Relaxed structures: R-3c GaF3(10-14) on Pm-3m KTaO3(110)

2 cells of GaF3(10-14) on 3 of KTaO3(110), with [20-2-1] along [1-11]; the film is strained by +1.0% and −2.9% in the plane and +0.1% along its normal. The learned potential PET-MAD placed the film on the substrate, for up to three pairs of terminations. DFT then relaxed up to 6 Å on each side of the interface, with the rest of the substrate held and the rest of the film rigid, and the same atoms of each slab alone.

The interface (84 F, 28 Ga, 21 K, 63 O and 21 Ta atoms), relaxed in r2SCAN+rVV10:
217
Lattice="3.982 5.6315 0 -7.9641 5.6315 0 0 0 51.84" pbc="T T F"
O -1.989 3.974 6.817
O 1.993 3.974 6.817
O -1.989 9.606 6.817
K -3.984 5.551 7.583
K -0.002 5.551 7.583
K -3.984 11.183 7.583
O 0 2.581 8.171
O -3.982 8.213 8.171
O 0 8.213 8.171
Ta -1.999 2.902 8.252
Ta 1.983 2.902 8.252
Ta -1.999 8.534 8.252
O -5.972 6.767 9.367
O -1.99 6.767 9.367
O 1.992 6.767 9.367
O -1.994 4.091 9.654
O 1.988 4.091 9.654
O -1.994 9.723 9.654
Ta -5.974 5.68 10.94
Ta -1.992 5.68 10.94
Ta 1.99 5.68 10.94
K -3.984 2.818 10.994
K -0.002 2.818 10.994
O -3.982 5.622 10.978
O 0 5.622 10.978
K -3.984 8.449 10.994
O -3.982 11.254 10.978
O -1.991 1.408 12.355
O -5.973 4.224 12.355
O -1.991 4.224 12.355
O 1.991 4.224 12.355
O -5.973 7.039 12.355
O -1.991 7.039 12.355
K 0 0 13.763
O -3.982 2.816 13.763
Ta -1.991 2.816 13.763
O 0 2.816 13.763
Ta 1.991 2.816 13.763
K -3.982 5.631 13.763
K 0 5.631 13.763
O -3.982 8.447 13.763
Ta -1.991 8.447 13.763
O -1.991 1.408 15.171
O -5.973 4.224 15.171
O -1.991 4.224 15.171
O 1.991 4.224 15.171
O -5.973 7.039 15.171
O -1.991 7.039 15.171
O 0 0 16.578
K -3.982 2.816 16.578
K 0 2.816 16.578
Ta -5.973 5.631 16.578
O -3.982 5.631 16.578
Ta -1.991 5.631 16.578
O 0 5.631 16.578
Ta 1.991 5.631 16.578
K -3.982 8.447 16.578
O -1.991 1.408 17.986
O -5.973 4.224 17.986
O -1.991 4.224 17.986
O 1.991 4.224 17.986
O -5.973 7.039 17.986
O -1.991 7.039 17.986
K 0 0 19.394
O -3.982 2.816 19.394
Ta -1.991 2.816 19.394
O 0 2.816 19.394
Ta 1.991 2.816 19.394
K -3.982 5.631 19.394
K 0 5.631 19.394
O -3.982 8.447 19.394
Ta -1.991 8.447 19.394
O -1.976 4.189 20.84
O 1.987 4.219 20.796
O -5.965 7.039 20.782
O -1.982 7.019 20.815
O 1.988 7.031 20.808
O -1.991 9.837 20.796
K -0.03 2.814 22.193
O -7.952 5.632 22.171
O -3.982 5.61 22.186
O 0.017 5.603 22.247
Ta 1.967 5.602 22.192
Ta -6.006 5.682 22.188
K -3.977 8.445 22.2
K -0.015 8.437 22.183
Ta -2.028 5.632 22.253
O -5.955 4.229 23.616
O 2.09 4.222 23.571
O -5.961 7.005 23.578
O -1.998 7.011 23.626
O 2.038 7.001 23.662
O -2.054 4.276 23.755
O 0.005 2.954 24.835
O -0.001 8.218 24.925
Ta -2.027 8.542 24.946
Ta -2.08 2.711 24.983
Ta 1.891 2.879 24.989
O -3.932 8.417 25.022
K -4.061 5.723 25.082
K -0.071 5.593 25.187
K -3.987 11.176 25.297
F -6.147 7.005 26.276
O -5.673 4.04 26.439
O 1.994 4.071 26.386
F -2.095 6.892 26.391
O -1.533 1.717 26.476
F -2.887 4.055 26.798
F 0.403 5.871 27.565
Ga -4.518 4.226 27.898
F -3.989 6.112 27.891
Ga -0.745 1.667 28.126
F -0.069 3.369 28.061
Ga 1.484 4.52 28.106
F 3.193 5.447 28.184
Ga -2.37 6.972 28.226
F -0.871 8.033 28.31
F -6.027 4.814 28.981
F -5.529 8.716 28.981
F -2.235 1.978 29.139
F -1.592 5.627 29.134
F -3.122 8.001 29.544
F 0.453 1.34 29.598
F -3.592 4.105 29.601
F 0.99 5.106 29.895
Ga -6.621 5.606 30.591
F -5.045 6.606 30.619
Ga -4.676 8.426 30.626
Ga -2.736 2.818 30.714
F -0.289 7.375 30.725
F -4.194 10.216 30.653
F -1.107 3.736 30.756
Ga -0.606 5.535 30.76
F 1.747 3.186 31.639
F -5.691 4.268 31.597
F -2.243 5.978 31.639
F -1.808 1.442 31.667
F -7.238 6.402 32.22
F -3.683 8.14 32.224
F -3.222 3.619 32.32
F 0.239 5.37 32.409
Ga -0.826 1.168 33.258
F -0.396 2.977 33.258
Ga -4.808 3.984 33.258
Ga 1.171 3.981 33.259
F 2.738 4.991 33.261
F -4.378 5.793 33.258
Ga -2.812 6.797 33.259
F -1.244 7.806 33.261
F -1.915 5.43 34.214
F 1.562 7.21 34.203
F -5.897 8.246 34.214
F -2.42 10.026 34.203
F 0.094 0.894 34.9
F -3.888 3.71 34.9
F 0.61 4.776 34.893
F -3.372 7.591 34.893
Ga -0.975 5.181 35.849
F -0.545 6.99 35.85
Ga -4.957 7.997 35.849
F -4.527 9.806 35.85
Ga -2.961 2.362 35.85
F -1.393 3.372 35.852
Ga -6.943 5.178 35.85
F -5.375 6.188 35.852
F 1.413 2.776 36.794
F -2.569 5.592 36.794
F 1.918 6.627 36.805
F -2.064 9.443 36.805
F -3.521 3.157 37.484
F -0.055 4.907 37.491
F -7.503 5.973 37.484
F -4.037 7.723 37.491
F -0.694 2.556 38.441
Ga 0.872 3.559 38.441
F 2.44 4.569 38.443
F -4.676 5.371 38.441
Ga -3.11 6.375 38.441
Ga 2.858 6.378 38.44
F -1.542 7.385 38.443
Ga -1.124 9.194 38.44
F -2.213 5.009 39.396
F 1.264 6.789 39.386
F -6.195 7.824 39.396
F -2.718 9.604 39.386
F -0.221 0.495 40.092
F -4.203 3.311 40.092
F 0.326 4.335 40.088
F -3.656 7.15 40.088
F -1.698 2.93 40.996
Ga -1.251 4.743 41.026
F -5.681 5.746 40.996
F -0.87 6.567 40.995
Ga -5.233 7.559 41.026
Ga 0.693 7.59 41.022
F -4.852 9.382 40.995
Ga -3.29 10.405 41.022
F 1.13 2.26 41.945
F -2.852 5.075 41.945
F 1.54 6.192 41.943
F -2.442 9.008 41.943
F -0.355 4.471 42.711
F -4.337 7.287 42.711
F 0.136 8.343 42.707
F -3.846 11.159 42.707
F -1.057 2.147 43.452
Ga 0.587 3.073 43.55
F 2.159 4.097 43.457
F -5.039 4.963 43.452
Ga -3.395 5.889 43.55
Ga 2.489 5.956 43.55
F -1.823 6.913 43.457
Ga -1.493 8.772 43.55
F 1.022 2.239 45.003
F -2.96 5.055 45.003
F 1.563 6.095 45.005
F -2.419 8.91 45.005

The strained slab of R-3c GaF3(10-14) alone (84 F and 28 Ga atoms), relaxed in r2SCAN+rVV10:
112
Lattice="3.982 5.6315 0 -7.9641 5.6315 0 0 0 32" pbc="T T F"
F -2.926 7.991 6.915
F 0.444 1.433 6.959
F -3.349 4.213 7.088
F 0.931 5.392 7.068
Ga -0.461 1.573 8.426
Ga 1.435 4.477 8.45
Ga -2.52 7.237 8.416
F -0.114 3.427 8.517
Ga -4.402 4.378 8.455
F 3.091 5.377 8.508
F -4.11 6.237 8.516
F -0.897 8.201 8.514
F -2.09 2.005 9.265
F -6.059 4.809 9.257
F -1.572 5.855 9.268
F -5.571 8.691 9.254
F 0.494 1.331 10.024
F -3.073 8.071 10.007
F -3.497 4.158 10.076
F 0.927 5.255 10.074
Ga -6.616 5.564 10.94
Ga -4.669 8.411 10.935
Ga -2.633 2.747 10.958
F -1.072 3.772 10.983
Ga -0.689 5.596 10.958
F -5.057 6.59 10.969
F -0.247 7.411 10.979
F -4.222 10.222 10.969
F -1.721 1.391 11.881
F 1.72 3.194 11.881
F -5.694 4.216 11.876
F -2.27 6.014 11.879
F -3.196 3.54 12.599
F 0.246 5.33 12.6
F -7.185 6.363 12.58
F -3.723 8.14 12.573
Ga -0.814 1.153 13.526
F -0.383 2.962 13.526
Ga -4.796 3.969 13.526
Ga 1.183 3.966 13.527
F 2.75 4.976 13.529
F -4.365 5.778 13.526
Ga -2.799 6.782 13.527
F -1.232 7.792 13.529
F -1.902 5.415 14.482
F 1.575 7.196 14.471
F -5.884 8.231 14.482
F -2.407 10.011 14.471
F 0.107 0.879 15.168
F -3.875 3.695 15.168
F 0.623 4.761 15.161
F -3.359 7.577 15.161
Ga -2.948 2.348 16.118
F -1.381 3.357 16.12
Ga -6.93 5.163 16.118
Ga -0.962 5.166 16.117
F -5.363 6.173 16.12
F -0.532 6.975 16.117
Ga -4.945 7.982 16.117
F -4.514 9.791 16.117
F 1.426 2.761 17.062
F -2.556 5.577 17.062
F 1.931 6.613 17.073
F -2.051 9.428 17.073
F -3.508 3.143 17.752
F -0.042 4.892 17.759
F -7.49 5.958 17.752
F -4.024 7.708 17.759
F -0.681 2.541 18.709
Ga 0.885 3.545 18.709
F 2.452 4.555 18.711
F -4.663 5.357 18.709
Ga -3.097 6.361 18.709
Ga 2.871 6.364 18.708
F -1.53 7.37 18.711
Ga -1.111 9.179 18.708
F -2.2 4.994 19.664
F 1.277 6.774 19.653
F -6.182 7.81 19.664
F -2.705 9.59 19.653
F -0.209 0.481 20.36
F -4.191 3.296 20.36
F 0.339 4.32 20.356
F -3.644 7.136 20.356
F -1.686 2.916 21.264
Ga -1.238 4.728 21.294
F -5.668 5.731 21.264
F -0.857 6.552 21.262
Ga -5.221 7.544 21.294
Ga 0.705 7.575 21.29
F -4.839 9.368 21.262
Ga -3.277 10.391 21.29
F 1.143 2.245 22.213
F -2.839 5.061 22.213
F 1.553 6.177 22.211
F -2.429 8.993 22.211
F -0.342 4.457 22.979
F -4.324 7.273 22.979
F 0.148 8.329 22.974
F -3.834 11.144 22.974
F -1.044 2.133 23.719
F 2.172 4.083 23.725
F -5.026 4.949 23.719
F -1.81 6.898 23.725
Ga 0.6 3.059 23.817
Ga -3.382 5.875 23.817
Ga 2.502 5.941 23.817
Ga -1.481 8.757 23.817
F 1.035 2.225 25.271
F -2.947 5.04 25.271
F 1.576 6.08 25.273
F -2.406 8.896 25.273
